Relaxed structures from a DFT study of these cases:
- a Zn vacancy near the interface of amorphous HfO2 on amorphous InGaZn4O7
- a Zn vacancy with added H near the interface of amorphous HfO2 on amorphous InGaZn4O7

They can include metastable forms and reference structures, such as a clean host or a free molecule. Learned potentials proposed many of the starting structures, and made any amorphous part.

A periodic cell (Ga11HHf40In11O157Zn43, charge +2, net moment 1 μB), relaxed in HSE06:
263
Lattice="11 0 0 0 11 0 0 0 26.5684" pbc="T T T"
O 4.419 8.605 0.114
O 10.974 7.092 0.524
O 2.989 6.466 0.65
In 1.534 2.464 0.891
O 6.807 8.948 0.891
O 9.764 9.466 0.876
Zn 0.233 10.741 1.044
Zn 7.346 7.063 1.056
O 6.183 5.501 1.292
Zn 2.897 8.346 1.415
Zn 5.879 1.769 1.472
O 1.365 4.433 1.516
In 8.024 10.484 1.523
O 5.167 10.945 1.514
O 1.88 9.906 1.613
O 10.909 1.529 2.018
Zn 4.42 5.916 1.961
O 7.815 1.382 2.245
Zn 10.214 7.862 2.183
Zn 3.35 0.003 2.251
O 2.643 1.797 2.53
Zn 5.58 9.139 2.457
O 5.369 3.211 2.632
O 8.912 4.026 2.621
Ga 9.32 2.268 2.737
Zn 6.931 4.303 2.658
O 8.463 7.134 2.72
O 4.326 7.753 2.844
Zn 1.487 5.063 3.323
O 3.469 5.378 3.644
O 7.085 9.886 3.595
O 0.107 6.408 3.67
Zn 0.976 1.724 3.769
In 3.738 3.122 3.82
O 10.241 9.04 4.008
In 9.078 5.566 4.066
O 3.992 10.432 4.079
Zn 8.196 8.476 4.272
Zn 5.791 0.03 4.526
O 9.903 1.725 4.479
O 1.725 3.402 4.515
Ga 3.684 7.072 4.482
O 7.131 4.747 4.592
O 2.198 8.254 4.611
Ga 0.419 7.808 4.827
Zn 10.059 10.8 4.814
O 5.045 1.882 5.037
O 1.23 0.203 5.166
Ga 2.695 9.949 5.221
Zn 6.393 3.202 5.405
O 8.248 7.075 5.595
O 9.963 4.765 5.839
O 4.924 7.211 5.869
Zn 6.533 6 6.037
Zn 9.473 2.869 6.081
Zn 0.958 4.413 6.077
O 2.164 5.878 6.289
O 9.02 10.435 6.419
O 0.104 7.771 6.634
O 6.009 10.673 6.552
O 5.302 4.317 6.709
Ga 1.12 1.169 6.769
Zn 4.643 1.24 6.805
O 7.697 2.286 6.789
O 3.23 9.468 6.947
Zn 3.876 5.493 7.042
Zn 5.199 8.848 7.003
Ga 7.649 0.418 7.102
O 0.254 2.731 7.053
In 9.32 6.341 7.244
O 2.821 1.111 7.456
Zn 10.236 9.306 7.482
Zn 1.847 7.355 7.634
O 0.451 10.816 7.895
O 7.369 5.571 7.977
In 6.455 3.624 8.379
O 5.166 1.958 8.53
Ga 2.571 10.405 8.514
O 3.492 6.626 8.624
O 10.489 5.442 8.706
O 9.379 7.977 8.726
O 6.107 8.281 8.797
O 7.66 0.133 8.968
Zn 0.228 3.652 8.959
Zn 3.176 2.259 9.198
O 2.133 3.864 9.245
O 1.932 8.718 9.222
Zn 5.717 0.421 9.577
Ga 0.131 0.538 9.616
In 7.943 9.133 9.558
O 4.159 10.255 9.627
In 6.298 6.362 9.696
Zn 4.069 8.275 9.654
O 10.232 2.092 9.81
O 1.935 0.61 9.912
O 5.196 4.597 9.912
Ga 9.935 6.221 10.248
O 7.403 3.299 10.296
In 3.248 5.311 10.258
Zn 8.095 1.517 10.522
O 10.281 10.19 10.525
O 8.105 6.347 10.863
In 0.894 8.888 10.993
O 3.768 2.166 11.131
O 4.6 7.012 11.103
O 6.3 0.965 11.348
O 10.255 4.54 11.315
Zn 5.591 2.958 11.364
O 0.026 7.108 11.418
In 3.54 0.112 11.591
Zn 8.3 4.442 11.553
O 7.806 9.223 11.583
H 5.953 9.399 11.646
Zn 10.49 2.611 11.7
O 2.306 4.893 12.101
O 5.102 9.508 12.118
Zn 2.409 2.879 12.229
Zn 9.214 10.486 12.169
O 1.863 10.132 12.285
O 8.969 1.472 12.372
Zn 0.417 5.457 12.635
Zn 8.048 7.549 12.556
O 2.603 7.641 12.625
Ga 4.712 7.827 12.832
O 0.818 2.063 12.927
Zn 6.283 0.083 13.143
O 5.17 3.918 13.134
O 6.303 7.041 13.421
O 8.237 4.22 13.486
O 4.279 0.601 13.561
O 1.82 7.518 13.647
Zn 3.486 4.849 13.669
O 9.36 6.867 13.822
O 10.149 9.952 13.794
Ga 8.4 2.416 13.938
Zn 6.463 5.076 13.929
Zn 1.029 10.849 13.878
O 6.708 1.807 14.168
O 2.885 2.992 14.277
Zn 10.713 8.133 14.285
O 7.15 9.688 14.306
O 10.991 4.591 14.406
Hf 4.831 2.314 14.712
O 4.409 8.318 14.694
Hf 0.904 2.781 14.913
Zn 3.99 10.332 15.039
O 9.702 2.048 15.217
Hf 9.272 5.375 15.243
O 2.127 9.701 15.189
O 3.112 5.778 15.257
Hf 8.775 10.229 15.403
O 7.252 5.968 15.515
Hf 6.507 7.921 15.466
O 1.08 0.929 15.554
Hf 2.574 7.687 15.817
O 0.591 7.564 15.941
O 5.047 3.924 15.998
O 8.447 8.393 16.145
O 4.749 0.904 16.191
O 8.181 3.894 16.2
O 7.747 0.575 16.471
O 10.432 9.853 16.499
O 1.701 3.479 16.7
O 5.817 9.321 16.86
Hf 3.327 4.724 17.005
O 5.56 6.807 16.992
Hf 1.361 10.509 17.02
O 9.699 6.059 17.103
Hf 8.819 2.234 17.215
Hf 6.613 4.87 17.327
O 2.918 9.079 17.388
Hf 10.2 8.002 17.485
Hf 5.971 0.247 17.658
O 3.023 6.611 17.671
O 2.074 0.973 18.126
O 10.203 3.586 18.126
Hf 4.596 8.149 18.148
O 10.306 1.038 18.167
O 7.274 3.002 18.295
O 4.832 4.483 18.429
Hf 0.929 2.499 18.507
O 0.4 9.408 18.678
O 7.645 5.934 18.768
O 7.606 0.45 18.944
O 8.808 8.74 18.859
O 4.951 10.044 18.989
O 2.293 4.073 19.112
O 5.183 1.642 19.205
Hf 9.51 5.22 19.195
O 0.227 6.76 19.163
Hf 9.42 10.694 19.541
O 5.611 7.528 19.81
Hf 4.22 3.401 20.027
Hf 7.672 7.785 20.248
Hf 7.233 2.109 20.292
Hf 1.67 5.712 20.254
O 8.624 3.749 20.419
Hf 1.182 8.954 20.446
Hf 4.416 0.137 20.538
O 0.635 2.173 20.508
O 2.455 10.475 20.55
O 2.715 7.569 20.565
O 9.031 1.234 20.779
O 10.886 4.771 20.796
O 8.971 6.514 20.931
O 10.911 10.47 21.049
O 3.349 1.841 21.095
O 5.898 3.53 21.079
O 3.508 5.028 21.196
O 8.39 9.591 21.226
O 6.204 0.613 21.411
Hf 9.988 2.836 21.604
Hf 4.697 7.466 21.659
Hf 1.607 0.906 21.813
O 4.71 9.538 21.851
O 10.998 8.024 21.998
O 6.712 8.07 22.121
O 1.379 5.949 22.35
Hf 10.129 5.993 22.543
O 7.853 2.583 22.645
O 5.742 5.955 22.606
Hf 6.578 10.114 22.699
Hf 9.895 9.88 22.806
O 10.874 1.244 22.941
O 1.664 9.722 22.92
O 1.732 3.261 22.974
Hf 6.551 4.129 22.96
O 10.283 4.025 23.243
Hf 2.959 4.693 23.156
O 3.55 7.285 23.333
O 8.229 5.519 23.408
Hf 1.529 7.735 23.461
O 8.304 10.9 23.533
O 4.634 3.529 23.646
O 2.453 1.007 23.719
O 8.887 8.234 23.707
Hf 7.096 7.133 24.058
O 5.745 0.625 24.196
Hf 0.534 2.502 24.529
O 10.954 6.747 24.451
O 6.061 8.93 24.467
Hf 7.763 1.516 24.642
O 10.818 9.653 24.676
Hf 4.089 1.903 24.857
Zn 9.14 4.14 24.936
O 2.453 5.685 24.873
Hf 1.878 10.459 24.909
O 7.204 3.592 24.95
O 9.55 2.101 25.11
O 5.609 6.135 25.218
O 2.186 8.455 25.252
Hf 3.911 7.16 25.453
O 2.406 2.901 25.614
Hf 9.875 8.103 25.628
O 3.681 0.031 25.729
O 10.985 4.115 25.773
O 8.2 7.035 25.858
O 0.859 0.857 26.022
Hf 5.564 10.186 26.057
Zn 5.925 4.397 26.231
O 7.308 0.346 26.263
O 5.153 2.582 26.382
Hf 1.131 5.598 26.465

A periodic cell (Ga11HHf40In11O157Zn43, charge +1), relaxed in HSE06:
263
Lattice="11 0 0 0 11 0 0 0 26.5684" pbc="T T T"
O 4.38 8.595 0.149
O 10.942 7.071 0.523
O 2.956 6.452 0.669
In 1.507 2.437 0.887
O 6.771 8.916 0.92
O 9.741 9.444 0.88
Zn 7.335 7.042 1.064
Zn 0.214 10.715 1.061
O 6.177 5.482 1.301
Zn 5.892 1.738 1.448
O 1.317 4.407 1.495
Zn 2.884 8.31 1.508
In 7.996 10.447 1.541
O 5.161 10.921 1.522
O 1.865 9.887 1.628
O 10.898 1.505 2.032
Zn 4.429 5.942 1.983
Zn 10.195 7.841 2.184
Zn 3.345 10.986 2.242
O 7.821 1.352 2.252
O 2.642 1.781 2.513
Zn 5.541 9.082 2.506
O 5.396 3.17 2.61
O 8.903 4.007 2.667
Zn 6.923 4.295 2.686
O 8.451 7.116 2.729
Ga 9.313 2.247 2.76
O 4.271 7.712 2.914
Zn 1.5 5.06 3.271
O 3.484 5.308 3.611
O 7.076 9.861 3.603
O 0.113 6.395 3.675
Zn 0.983 1.702 3.764
In 3.757 3.103 3.785
O 10.227 9.034 4.007
In 9.069 5.565 4.097
O 4.003 10.458 4.084
Zn 8.178 8.452 4.291
Zn 5.811 0.04 4.521
O 9.908 1.712 4.497
O 1.73 3.39 4.473
O 7.114 4.762 4.624
Ga 3.623 6.927 4.636
O 2.192 8.239 4.592
Ga 0.413 7.817 4.819
Zn 10.077 10.787 4.833
O 5.082 1.893 5.024
O 1.242 0.179 5.154
Ga 2.713 9.915 5.201
Zn 6.398 3.222 5.451
O 8.298 7.06 5.608
O 5.039 7.314 5.78
O 10.016 4.778 5.855
Zn 1.003 4.483 5.959
Zn 9.529 2.876 6.093
O 2.353 5.909 6.131
Zn 6.473 6.006 6.082
O 9.079 10.444 6.463
O 0.2 7.772 6.645
O 6.061 10.694 6.562
Ga 1.174 1.164 6.748
Zn 4.708 1.256 6.796
O 7.749 2.303 6.81
O 5.284 4.307 6.769
O 3.21 9.387 6.939
O 0.347 2.755 6.989
Zn 5.269 8.843 6.965
Ga 7.706 0.434 7.124
In 9.362 6.352 7.271
O 2.889 1.078 7.394
Zn 3.627 5.059 7.36
Zn 2.05 7.493 7.508
Zn 10.329 9.312 7.521
O 0.522 10.84 7.912
O 7.405 5.572 7.974
In 6.519 3.634 8.4
O 5.221 1.969 8.529
Ga 2.626 10.422 8.503
O 3.507 6.634 8.603
O 10.53 5.435 8.74
O 9.411 8 8.697
Zn 0.416 3.699 8.83
O 6.167 8.304 8.773
O 2.412 4.021 8.86
O 7.717 0.164 9.002
Zn 3.252 2.289 9.172
O 2.018 8.765 9.264
Zn 5.767 0.412 9.539
Zn 4.105 8.294 9.62
In 7.993 9.138 9.563
O 4.229 10.269 9.59
Ga 0.243 0.572 9.654
In 6.343 6.39 9.685
O 10.507 2.214 9.793
O 2.06 0.687 9.865
O 5.244 4.614 9.922
O 7.455 3.309 10.324
In 3.317 5.394 10.308
Ga 9.991 6.212 10.297
O 10.411 10.211 10.534
Zn 8.013 1.499 10.612
O 8.13 6.384 10.866
O 4.666 7.04 11.048
O 3.765 2.248 11.114
In 1.071 8.87 11.094
O 6.221 0.976 11.358
Zn 5.586 3.019 11.365
O 10.293 4.636 11.429
O 0.008 7.192 11.437
In 3.612 0.164 11.558
Zn 8.331 4.49 11.58
O 7.845 9.279 11.581
H 5.878 9.369 11.631
Zn 10.524 2.706 11.677
O 2.308 4.821 12.029
O 5.057 9.511 12.133
Zn 9.313 10.5 12.128
O 9.001 1.511 12.333
Zn 2.414 2.83 12.285
O 1.884 10.304 12.275
O 2.623 7.582 12.532
Zn 8.005 7.6 12.579
Zn 0.531 5.623 12.721
Ga 4.557 7.83 12.831
O 0.787 2.098 12.966
Zn 6.275 0.068 13.148
O 5.165 3.942 13.136
O 6.217 7.071 13.41
O 8.229 4.257 13.508
O 4.287 0.64 13.556
Zn 3.459 4.883 13.63
O 1.704 7.36 13.631
O 10.152 9.988 13.79
Ga 8.409 2.446 13.911
Zn 6.448 5.122 13.915
O 9.329 6.945 13.856
Zn 1.013 10.929 13.873
O 6.725 1.815 14.146
Zn 10.828 8.153 14.154
O 2.884 3.02 14.299
O 7.122 9.674 14.296
O 10.985 4.643 14.459
Hf 4.845 2.335 14.705
O 4.368 8.354 14.719
Hf 0.885 2.829 14.934
Zn 3.942 10.354 15.012
O 9.69 2.088 15.206
O 3.155 5.779 15.246
O 2.078 9.729 15.161
Hf 9.275 5.447 15.26
Hf 6.457 7.932 15.449
Hf 8.755 10.223 15.378
O 7.236 5.996 15.511
O 1.064 0.977 15.58
Hf 2.505 7.682 15.736
O 0.527 7.568 15.94
O 5.069 3.928 16.005
O 4.743 0.916 16.177
O 8.194 3.95 16.23
O 8.407 8.415 16.171
O 7.742 0.575 16.466
O 10.405 9.889 16.472
O 1.698 3.505 16.724
O 5.786 9.316 16.858
Hf 3.329 4.737 16.992
O 5.534 6.793 16.994
Hf 1.339 10.52 17.001
Hf 8.807 2.252 17.191
O 9.687 6.087 17.17
Hf 6.591 4.874 17.318
O 2.862 9.065 17.35
Hf 10.153 8.051 17.453
Hf 5.948 0.235 17.647
O 2.985 6.607 17.646
O 2.049 0.972 18.134
O 10.19 3.599 18.134
Hf 4.54 8.138 18.121
O 10.259 1.059 18.175
O 7.247 2.966 18.279
O 4.806 4.464 18.439
Hf 0.909 2.498 18.518
O 0.324 9.466 18.644
O 7.6 5.919 18.796
O 8.776 8.73 18.875
O 7.557 0.399 18.957
O 4.888 10.037 18.959
O 5.149 1.624 19.208
O 2.269 4.048 19.152
Hf 9.464 5.211 19.212
O 0.296 6.888 19.269
Hf 9.395 10.687 19.526
O 5.572 7.537 19.8
Hf 4.187 3.369 20.027
Hf 7.632 7.773 20.248
Hf 7.195 2.076 20.278
Hf 1.668 5.696 20.278
O 8.592 3.727 20.408
Hf 1.099 8.853 20.371
Hf 4.363 0.094 20.525
O 0.608 2.134 20.514
O 2.408 10.392 20.523
O 2.708 7.555 20.58
O 8.997 1.21 20.778
O 10.861 4.765 20.781
O 8.949 6.507 20.931
O 10.881 10.412 21.04
O 3.299 1.788 21.092
O 5.869 3.497 21.081
O 3.514 5.033 21.199
O 8.349 9.573 21.237
O 6.16 0.585 21.403
Hf 9.963 2.809 21.595
Hf 4.662 7.44 21.65
Hf 1.566 0.813 21.794
O 4.673 9.515 21.854
O 10.967 8.011 22.012
O 6.675 8.047 22.126
O 1.361 5.942 22.355
Hf 10.109 5.98 22.544
O 7.833 2.555 22.648
O 5.712 5.928 22.617
Hf 6.537 10.1 22.7
Hf 9.851 9.847 22.797
O 10.848 1.23 22.921
O 1.65 9.727 22.943
O 1.735 3.304 23.009
Hf 6.537 4.102 22.956
O 10.262 4.006 23.224
Hf 2.979 4.713 23.169
O 3.528 7.26 23.34
O 8.206 5.5 23.405
Hf 1.512 7.737 23.454
O 8.27 10.872 23.542
O 4.626 3.507 23.649
O 2.384 1.012 23.727
O 8.86 8.2 23.703
Hf 7.059 7.109 24.059
O 5.722 0.602 24.193
Hf 0.539 2.484 24.506
O 10.941 6.731 24.453
O 6.028 8.905 24.482
Hf 7.743 1.492 24.648
O 10.784 9.633 24.672
Hf 4.064 1.884 24.85
Zn 9.128 4.106 24.922
O 2.447 5.667 24.893
Hf 1.846 10.445 24.923
O 7.189 3.575 24.953
O 9.536 2.076 25.091
O 5.575 6.121 25.234
O 2.158 8.439 25.253
Hf 3.878 7.156 25.48
O 2.396 2.872 25.627
Hf 9.851 8.082 25.624
O 3.659 0.01 25.72
O 10.972 4.094 25.752
O 8.171 7.021 25.859
O 0.829 0.836 26.036
Hf 5.537 10.159 26.075
Zn 5.905 4.379 26.238
O 7.283 0.324 26.276
O 5.141 2.556 26.367
Hf 1.105 5.584 26.453

A periodic cell (Ga11HHf40In11O157Zn43, charge -1), relaxed in HSE06:
263
Lattice="11 0 0 0 11 0 0 0 26.5684" pbc="T T T"
O 4.386 8.606 0.146
O 10.973 7.096 0.548
O 2.951 6.473 0.655
In 1.457 2.5 0.841
O 6.762 8.926 0.916
O 9.719 9.458 0.901
Zn 0.149 10.771 1.013
Zn 7.345 7.061 1.076
O 6.154 5.516 1.296
Zn 5.892 1.756 1.429
O 1.854 9.938 1.433
O 1.294 4.461 1.464
Zn 2.853 8.34 1.47
O 5.152 10.943 1.511
In 7.976 10.459 1.568
O 10.855 1.552 1.99
Zn 4.417 5.997 1.986
Zn 3.3 0.032 2.149
Zn 10.2 7.878 2.207
O 7.803 1.388 2.251
O 2.599 1.826 2.46
Zn 5.505 9.091 2.485
O 5.38 3.187 2.587
Ga 9.286 2.311 2.735
O 8.878 4.072 2.653
Zn 6.897 4.329 2.672
O 8.438 7.183 2.739
O 4.194 7.765 2.898
Zn 1.46 5.134 3.23
O 3.45 5.351 3.581
O 7.025 9.907 3.568
Zn 0.952 1.778 3.725
In 3.707 3.158 3.728
O 0.092 6.468 3.696
O 10.229 9.093 3.982
O 3.909 10.527 4.004
In 9.024 5.639 4.106
Zn 8.172 8.562 4.325
Zn 5.708 0.129 4.409
O 1.685 3.46 4.417
O 9.919 1.808 4.458
O 7.061 4.839 4.581
Ga 3.532 6.961 4.647
O 2.137 8.319 4.598
Zn 10.112 10.872 4.762
Ga 0.371 7.882 4.871
O 4.971 1.986 5.012
O 1.217 0.266 5.139
Ga 2.679 9.989 5.194
Zn 6.322 3.303 5.424
O 8.28 7.141 5.604
O 5.007 7.359 5.7
O 9.985 4.878 5.846
Zn 0.955 4.568 5.889
Zn 6.46 6.082 6.042
Zn 9.492 2.98 6.054
O 2.299 5.985 6.065
O 8.983 10.504 6.26
O 5.947 10.765 6.384
Ga 1.133 1.245 6.736
O 7.693 2.39 6.658
O 0.109 7.915 6.703
Zn 4.629 1.292 6.783
O 5.281 4.401 6.778
Zn 5.217 8.911 6.849
Ga 7.607 0.502 6.903
O 0.325 2.852 6.949
O 3.2 9.518 6.927
Zn 3.622 5.185 7.304
In 9.357 6.514 7.321
O 2.818 1.14 7.445
Zn 10.095 9.493 7.563
Zn 1.883 7.577 7.653
O 7.472 5.551 7.856
O 0.386 10.99 7.905
In 6.49 3.681 8.392
O 5.144 2.064 8.499
O 3.456 6.74 8.492
Ga 2.606 10.495 8.55
O 6.033 8.333 8.635
O 9.005 8.281 8.62
O 7.543 0.309 8.699
Zn 0.548 3.891 8.725
O 10.601 5.585 8.693
O 2.535 4.077 8.809
Zn 3.247 2.336 9.237
O 1.94 8.899 9.277
Zn 4.169 8.352 9.399
Zn 5.749 0.609 9.608
Ga 0.193 0.793 9.594
In 6.761 6.515 9.568
O 4.212 10.377 9.643
In 7.653 9.447 9.67
O 2.011 0.77 9.934
O 10.824 2.538 9.901
O 5.333 5.002 10.009
O 7.273 3.064 10.292
In 3.205 5.526 10.26
O 9.769 10.888 10.303
Ga 10.443 6.187 10.441
Zn 8.294 1.315 10.569
O 8.469 5.9 10.681
O 1.321 6.401 10.669
O 4.019 2.174 11.111
O 6.931 10.939 11.098
O 3.887 7.454 11.191
O 6.916 7.978 11.232
Zn 5.578 3.44 11.296
In 1.773 8.259 11.34
O 10.271 7.898 11.446
Zn 8.585 4.147 11.534
In 3.387 0.117 11.577
O 10.572 4.762 11.743
Zn 10.311 9.819 11.719
Zn 10.936 2.832 11.84
O 9.099 2.198 12.132
O 1.522 10.182 12.12
O 2.724 4.743 12.244
Zn 8.489 7.221 12.169
Ga 5.328 7.987 12.216
O 4.719 9.702 12.489
Zn 2.856 2.786 12.6
Zn 1.004 5.625 12.759
Zn 6.311 10.806 12.925
O 5.301 3.958 13.171
O 1.037 2.089 13.297
O 1.5 7.515 13.393
O 3.835 1.023 13.566
O 8.239 4.274 13.612
O 10.065 9.997 13.632
Zn 0.78 0.137 13.734
O 5.649 6.912 13.696
O 6.639 1.587 13.797
Ga 8.301 2.411 13.765
Zn 3.831 5.274 13.761
H 4.284 9.222 13.82
O 9.163 6.876 13.899
Zn 10.659 8.097 13.942
Zn 6.545 5.133 14.09
O 7.013 9.494 14.218
O 3.113 3.342 14.586
Hf 4.974 2.396 14.674
O 0.111 4.691 14.651
O 4.093 8.952 14.777
O 9.258 1.425 14.961
Hf 1.22 3.182 15.193
Hf 8.614 10.354 15.161
Zn 3.639 10.848 15.197
Hf 9.296 5.429 15.286
O 3.024 6.118 15.35
O 1.732 10.408 15.294
Hf 2.289 7.99 15.36
Hf 6.418 7.9 15.524
O 7.282 5.977 15.751
O 0.362 7.803 15.826
O 5.337 4.027 15.926
O 8.325 8.438 16.108
O 4.826 1.03 16.201
O 8.43 3.773 16.168
O 0.38 1.821 16.381
O 10.136 10.078 16.41
O 7.65 0.478 16.565
O 5.134 6.734 16.857
Hf 9.067 2.027 17.016
O 2.015 3.835 16.958
O 5.808 9.206 16.956
Hf 3.653 5.072 17.051
O 9.752 6.117 17.193
O 2.725 8.753 17.184
Hf 0.912 10.799 17.156
Hf 9.966 8.143 17.296
Hf 6.796 4.547 17.395
Hf 5.947 0.166 17.702
Hf 4.387 8.092 18.148
O 2.113 0.971 18.165
O 7.435 2.736 18.205
O 10.253 3.561 18.18
O 10.266 0.888 18.329
O 4.984 4.264 18.433
Hf 1.016 2.577 18.503
O 3.094 6.328 18.499
O 0.221 9.416 18.573
O 7.633 5.773 18.779
O 8.716 8.628 18.885
O 4.675 10.012 18.9
O 7.449 0.189 19.087
O 5.185 1.568 19.246
Hf 9.552 5.178 19.238
O 0.396 6.905 19.431
O 2.326 3.847 19.47
Hf 9.309 10.561 19.617
O 5.597 7.52 19.799
Hf 4.233 3.276 20.071
Hf 1.863 5.713 20.215
Hf 7.221 1.995 20.274
Hf 7.63 7.701 20.292
Hf 1.029 8.76 20.346
O 8.618 3.674 20.396
O 0.614 2.037 20.496
O 2.375 10.335 20.523
Hf 4.356 0.003 20.561
O 8.984 1.148 20.802
O 10.917 4.717 20.771
O 2.679 7.632 20.834
O 8.97 6.434 20.949
O 10.861 10.327 21.043
O 5.933 3.426 21.108
O 3.358 1.695 21.16
O 3.693 5.123 21.238
O 8.364 9.49 21.281
O 6.166 0.536 21.437
Hf 10.006 2.757 21.554
Hf 4.703 7.338 21.657
Hf 1.571 0.752 21.783
O 4.698 9.455 21.869
O 10.969 7.968 22.05
O 6.693 8.004 22.158
O 1.424 5.891 22.355
Hf 10.22 5.905 22.5
O 5.832 5.882 22.646
O 7.894 2.515 22.682
Hf 6.561 10.058 22.727
O 10.858 1.18 22.915
Hf 9.914 9.827 22.864
O 1.81 3.268 22.975
Hf 6.597 4.05 22.972
O 1.569 9.739 22.99
O 10.339 3.934 23.201
Hf 3.03 4.692 23.169
O 3.624 7.224 23.377
Hf 1.606 7.717 23.386
O 8.316 5.468 23.457
O 8.299 10.853 23.542
O 4.677 3.475 23.637
O 2.37 0.981 23.752
O 8.88 8.22 23.763
Hf 7.118 7.07 24.08
O 5.747 0.563 24.212
Hf 0.578 2.469 24.46
O 0.025 6.736 24.462
O 6.064 8.871 24.508
Hf 7.79 1.474 24.65
Hf 4.068 1.867 24.837
O 10.767 9.682 24.771
Zn 9.169 4.102 24.898
O 2.52 5.631 24.894
O 7.212 3.55 24.972
Hf 1.842 10.429 24.978
O 9.57 2.074 25.097
O 5.618 6.11 25.249
O 2.19 8.41 25.21
Hf 3.924 7.149 25.486
O 2.425 2.874 25.598
Hf 9.883 8.071 25.641
O 3.677 0.007 25.722
O 0.018 4.088 25.73
O 8.212 6.993 25.893
O 0.832 0.878 26.028
Hf 5.561 10.16 26.066
Zn 5.913 4.372 26.242
O 7.304 0.326 26.289
O 5.139 2.559 26.354
Hf 1.119 5.625 26.4
